Relaxed structures: P63/mmc Sr(10-11) on P63/mmc Ru(10-10)

2 cells of Sr(10-11) on 6 of Ru(10-10), with [1-210] along [0001]; the film is strained by +1.1% and −0.2% in the plane and −0.3% along its normal. The learned potential PET-MAD placed the film on the substrate, for up to three pairs of terminations. DFT then relaxed up to 6 Å on each side of the interface, with the rest of the substrate held and the rest of the film rigid, and the same atoms of each slab alone.

The interface (Ru60Sr16), relaxed in r2SCAN+rVV10:
76
Lattice="0 4.2669 0 -16.195 0 0 0 0 35.84" pbc="T T F"
Ru -13.495 3.196 6.759
Ru -10.796 3.196 6.759
Ru -8.097 3.196 6.759
Ru -5.397 3.196 6.759
Ru -2.698 3.196 6.759
Ru 0.001 3.196 6.759
Ru -14.843 1.063 7.421
Ru -12.144 1.063 7.421
Ru -9.445 1.063 7.421
Ru -6.746 1.063 7.421
Ru -4.047 1.063 7.421
Ru -1.348 1.063 7.421
Ru -14.846 3.199 8.945
Ru -12.147 3.199 8.945
Ru -9.448 3.199 8.945
Ru -6.749 3.199 8.945
Ru -4.05 3.199 8.945
Ru -1.35 3.199 8.945
Ru -13.496 1.065 9.714
Ru -10.797 1.065 9.714
Ru -8.098 1.065 9.714
Ru -5.399 1.065 9.714
Ru -2.699 1.065 9.714
Ru 0 1.065 9.714
Ru -13.497 3.2 11.299
Ru -10.797 3.2 11.299
Ru -8.098 3.2 11.299
Ru -5.399 3.2 11.299
Ru -2.7 3.2 11.299
Ru -0.001 3.2 11.299
Ru -12.148 1.068 12.046
Ru -4.051 1.064 12.046
Ru -14.844 1.068 12.051
Ru -9.448 1.065 12.056
Ru -6.746 1.064 12.051
Ru -1.351 1.066 12.055
Ru -14.843 3.205 13.649
Ru -12.149 3.202 13.643
Ru -6.745 3.193 13.649
Ru -4.052 3.196 13.644
Ru -9.45 3.2 13.652
Ru -1.353 3.2 13.652
Ru -13.5 1.066 14.398
Ru -10.792 1.066 14.382
Ru -8.1 1.064 14.368
Ru -5.403 1.066 14.399
Ru -2.695 1.066 14.382
Ru -0.003 1.068 14.368
Ru -13.489 3.199 15.897
Ru -10.816 3.205 15.917
Ru -5.392 3.202 15.898
Ru -2.719 3.193 15.917
Ru -16.185 3.209 15.957
Ru -8.087 3.189 15.957
Ru -6.777 1.037 16.647
Ru -14.875 1.092 16.647
Ru -9.435 1.07 16.617
Ru -1.337 1.064 16.617
Ru -12.129 1.075 16.687
Ru -4.032 1.055 16.687
Sr -5.786 2.995 18.891
Sr -9.809 3.223 18.869
Sr -1.713 3.186 18.868
Sr -13.883 3.383 18.887
Sr -3.651 0.511 22.22
Sr -11.749 1.618 22.22
Sr -7.885 0.021 22.609
Sr -15.985 2.13 22.613
Sr -13.555 0.003 25.444
Sr -5.458 2.137 25.444
Sr -1.684 0.016 25.941
Sr -9.782 2.149 25.941
Sr -7.275 0.006 28.676
Sr -15.372 2.14 28.676
Sr -11.593 0.021 29.124
Sr -3.496 2.154 29.124

The strained slab of P63/mmc Sr(10-11) alone (Sr16), relaxed in r2SCAN+rVV10:
16
Lattice="0 4.2669 0 -16.195 0 0 0 0 24" pbc="T T F"
Sr -9.937 0.01 6.929
Sr -1.84 2.143 6.929
Sr -14.254 0.004 7.365
Sr -6.156 2.137 7.365
Sr -3.667 0.01 10.113
Sr -11.764 2.143 10.113
Sr -7.972 0.007 10.596
Sr -16.07 2.141 10.596
Sr -13.551 0.007 13.392
Sr -5.454 2.14 13.392
Sr -1.68 0.02 13.888
Sr -9.778 2.153 13.888
Sr -7.271 0.01 16.624
Sr -15.368 2.143 16.624
Sr -11.59 0.025 17.071
Sr -3.492 2.158 17.071
